Relaxed point defects in Sr2Ta2O7 (Cmcm)

Each is one defect in a periodic cell, named by the atoms that it adds and removes. Nearby atoms may have rearranged, and its site needn't be the most stable one. Unless it was free, the lattice is the bulk crystal's, which may come from another functional.

Ta in place of one Sr atom (O56Sr15Ta17, charge +2, atomic moments summing to 0.8 μB), loosely relaxed in r2SCAN:
88
Lattice="-7.9158 0 5.7017 -7.9158 0 -5.7017 -5.9369 -13.6579 0" pbc="T T T"
Sr -11.834 -12.229 -4.279
O -11.887 -9.571 -4.28
Ta -13.855 -9.424 -4.279
Sr -9.899 -5.757 -4.277
Ta -7.923 -1.496 -4.277
O -9.896 -1.221 -4.275
O -13.842 -7.805 -3.068
O -12.394 -5.53 -2.965
O -13.883 -10.852 -2.852
O -9.877 -10.939 -2.903
O -9.94 -7.965 -2.925
O -7.85 -0.005 -2.87
O -8.013 -2.769 -2.796
O -11.78 -2.721 -2.79
O -4.021 -0.033 -2.849
O -7.909 -5.692 -2.703
O -5.934 -3.94 -1.616
O -15.832 -12.431 -1.439
O -7.916 -12.429 -1.421
O -11.874 -12.301 -1.435
Ta -13.851 -12.184 -1.41
Ta -17.809 -12.137 -1.431
Ta -9.893 -12.137 -1.423
Sr -15.811 -7.872 -1.418
Sr -11.895 -7.885 -1.411
Sr -7.895 -7.876 -1.442
Ta -11.93 -4.332 -1.434
O -9.902 -4.345 -1.445
Ta -7.859 -4.311 -1.433
Ta -4.013 -4.333 -1.419
Sr -9.898 -1.47 -1.425
Sr -13.844 -1.396 -1.416
Sr -5.927 -1.396 -1.438
O -13.849 -3.94 -1.237
O -15.826 -5.692 -0.15
O -11.884 -5.685 -0.149
O -15.926 -2.769 -0.056
O -3.864 -2.721 -0.061
O -9.959 -13.655 0.01
O -17.789 -10.937 0.049
O -9.851 -10.918 0.038
O -5.971 -10.85 -0.003
O -11.763 -2.774 -0.047
O -8.039 -2.763 -0.046
O -15.772 -0.006 0.016
O -11.933 -0.032 -0.002
O -7.854 -0.029 -0.019
O -13.886 -10.96 0.068
O -13.851 -8.051 0.052
O -17.851 -7.966 0.071
O -9.864 -7.949 0.073
O -7.382 -5.544 0.102
O -4.477 -5.535 0.107
O -5.93 -7.806 0.213
Sr -15.842 -12.182 1.424
Sr -11.867 -12.191 1.423
Sr -7.945 -12.206 1.425
O -11.853 -9.559 1.417
O -15.851 -9.519 1.431
O -7.905 -9.514 1.428
Ta -17.809 -9.257 1.424
Ta -13.855 -9.327 1.424
Ta -9.895 -9.245 1.424
Ta -5.946 -6.183 1.425
Sr -13.859 -5.852 1.424
Sr -9.874 -5.743 1.421
Ta -11.857 -1.522 1.425
Ta -7.923 -1.515 1.424
Ta -3.957 -1.502 1.425
O -13.848 -1.435 1.423
O -5.943 -1.422 1.424
O -9.893 -1.209 1.426
O -7.381 -5.544 2.748
O -9.963 -13.655 2.839
O -13.877 -10.959 2.78
O -9.857 -10.918 2.81
O -13.844 -8.05 2.795
O -9.869 -7.949 2.774
O -11.764 -2.773 2.898
O -8.039 -2.761 2.896
O -7.852 -0.027 2.865
O -11.881 -5.682 2.995
O -11.873 -12.303 4.294
Ta -13.851 -12.185 4.257
Sr -11.895 -7.878 4.264
O -9.903 -4.34 4.296
Ta -7.86 -4.31 4.283
Sr -9.898 -1.47 4.274

One Sr vacancy (O112Sr31Ta32, charge -2), loosely relaxed in r2SCAN:
175
Lattice="7.9158 0 -11.4033 7.9158 0 11.4033 -1.979 -13.6579 5.7017" pbc="T T T"
Ta 7.917 -1.49 -9.965
O 7.933 0.001 -8.571
O 7.911 -2.711 -8.496
Ta 7.917 -4.347 -7.108
O 5.938 -4.07 -7.103
Sr 5.94 -1.427 -7.103
Sr 9.887 -1.439 -7.122
O 7.918 -5.643 -5.762
O 7.984 -0.027 -5.751
O 5.928 -10.942 -5.651
O 7.926 -2.705 -5.736
O 5.936 -8.024 -5.621
O 7.916 -9.578 -4.278
Ta 5.937 -9.309 -4.258
Sr 5.939 -5.831 -4.27
Sr 9.903 -5.834 -4.282
Ta 7.898 -1.452 -4.276
Ta 11.87 -1.492 -4.277
Ta 3.979 -1.45 -4.275
O 5.938 -1.328 -4.273
O 9.905 -1.278 -4.278
O 5.941 -10.955 -2.898
O 5.937 -8.017 -2.908
O 9.896 -8.025 -2.931
O 3.957 -5.641 -2.787
O 7.924 -5.641 -2.791
O 3.949 -2.705 -2.816
O 7.927 -2.703 -2.815
O 11.882 -2.705 -2.802
O 3.888 -0.025 -2.801
O 7.987 -0.024 -2.804
O 3.959 -12.386 -1.508
O 7.921 -12.372 -1.447
Ta 5.913 -12.142 -1.377
Sr 3.956 -7.823 -1.398
Sr 7.922 -7.831 -1.413
Ta 3.96 -4.345 -1.441
Ta 7.919 -4.346 -1.444
Ta 11.876 -4.348 -1.425
O 1.978 -4.076 -1.43
O 5.939 -4.073 -1.449
O 9.899 -4.072 -1.43
Sr 1.989 -1.439 -1.431
Sr 5.938 -1.428 -1.45
Sr 9.886 -1.438 -1.431
Sr 13.855 -1.445 -1.421
O 3.96 -5.622 -0.072
O 7.922 -5.622 -0.075
O 11.876 -5.629 -0.065
O 3.965 -2.708 -0.057
O 7.911 -2.712 -0.055
O 1.889 -10.879 0.004
O 6.028 -10.883 0.006
O 9.895 -10.937 0.044
O 11.878 -2.711 -0.043
O 7.934 0 0.018
O 11.881 -0.004 -0.004
O 1.966 -8.007 0.071
O 5.951 -8.009 0.068
O 9.909 -8.001 0.063
Sr 7.887 -12.179 1.426
O 11.874 -9.582 1.424
O 3.958 -9.478 1.425
O 7.933 -9.548 1.426
Ta 2.01 -9.309 1.425
Ta 5.904 -9.31 1.423
Ta 9.889 -9.285 1.425
Sr 1.975 -5.844 1.426
Sr 5.945 -5.845 1.418
Sr 9.901 -5.821 1.425
Sr 13.851 -5.821 1.434
Ta 3.959 -1.489 1.412
Ta 7.917 -1.49 1.413
Ta 11.875 -1.489 1.439
O 1.98 -1.299 1.426
O 5.938 -1.285 1.422
O 9.896 -1.299 1.426
O 13.854 -1.285 1.43
O 1.89 -10.881 2.846
O 6.029 -10.878 2.848
O 9.895 -10.937 2.807
O 1.965 -8.008 2.781
O 5.95 -8.008 2.777
O 9.91 -8.001 2.788
O 13.837 -8.002 2.789
O 11.858 0 2.834
O 9.897 -13.652 2.851
O -0.003 -5.622 2.926
O 3.96 -5.631 2.91
O 7.923 -5.632 2.913
O 11.876 -5.619 2.929
O 3.961 -2.709 2.894
O 7.915 -2.711 2.894
O 11.881 -2.712 2.906
O 3.966 -0.004 2.856
O 7.909 -0.004 2.856
Ta 2.006 -12.141 4.228
Ta 5.913 -12.141 4.228
Sr 3.96 -7.826 4.245
O -0.003 -12.37 4.3
O 7.921 -12.37 4.3
O 11.875 -12.374 4.275
Ta 9.888 -12.153 4.279
Sr -0.004 -7.832 4.264
Sr 7.919 -7.836 4.26
Sr 11.872 -7.816 4.288
Ta 3.96 -4.351 4.27
Ta 7.918 -4.352 4.273
Ta 11.875 -4.342 4.299
O 1.982 -4.075 4.282
O 5.939 -4.077 4.272
O 9.895 -4.072 4.283
Sr 5.938 -1.447 4.272
Sr 9.904 -1.438 4.282
O 3.959 -12.387 4.358
O 3.963 -5.635 5.629
O 7.917 -5.637 5.633
O 11.871 -5.636 5.649
O 1.963 -13.656 5.721
O 1.977 -10.955 5.75
O 3.967 -2.708 5.654
O 7.909 -2.708 5.654
O 11.867 -2.701 5.666
O 11.805 -0.023 5.656
O 5.94 -10.956 5.751
O 9.904 -10.941 5.752
O 1.982 -8.017 5.757
O 5.937 -8.019 5.757
O 9.893 -8.024 5.782
Sr 0.001 -12.206 7.127
Sr 3.958 -12.206 7.103
Sr 7.916 -12.207 7.128
O 3.958 -9.58 7.112
O 7.916 -9.58 7.126
O 11.874 -9.578 7.144
Ta 1.979 -9.31 7.108
Ta 5.937 -9.31 7.108
Ta 9.895 -9.31 7.146
Sr 5.94 -5.837 7.122
Sr 9.89 -5.834 7.134
Ta 7.923 -1.493 7.127
O 5.938 -1.268 7.128
O 9.887 -1.279 7.127
Sr 11.876 -12.205 7.152
O 9.891 -10.956 8.504
O 1.987 -10.941 8.502
O 5.93 -10.941 8.503
O 5.937 -8.025 8.473
O 9.892 -8.018 8.496
O 3.963 -5.631 8.616
O 7.912 -5.636 8.622
O 7.91 -2.708 8.601
O 3.959 -12.373 9.979
O 7.912 -12.371 9.955
Ta 1.972 -12.152 9.976
Ta 5.947 -12.153 9.976
Ta 9.922 -12.141 10.026
Sr 3.959 -7.819 9.969
Sr 7.91 -7.835 9.993
Ta 7.917 -4.352 9.982
O 5.938 -4.073 9.981
O 7.912 -5.632 11.342
O 1.983 -13.652 11.403
O 5.935 -13.652 11.403
O 5.939 -10.937 11.448
O 7.915 -2.711 11.361
O 7.91 -0.005 11.399
O 5.923 -8.001 11.469
Sr 3.959 -12.191 12.829
Sr 7.947 -12.179 12.829
O 7.899 -9.548 12.829
Ta 5.942 -9.285 12.83
O 5.938 -10.938 14.209
O 5.936 -13.652 14.254
Ta 5.947 -12.153 15.682
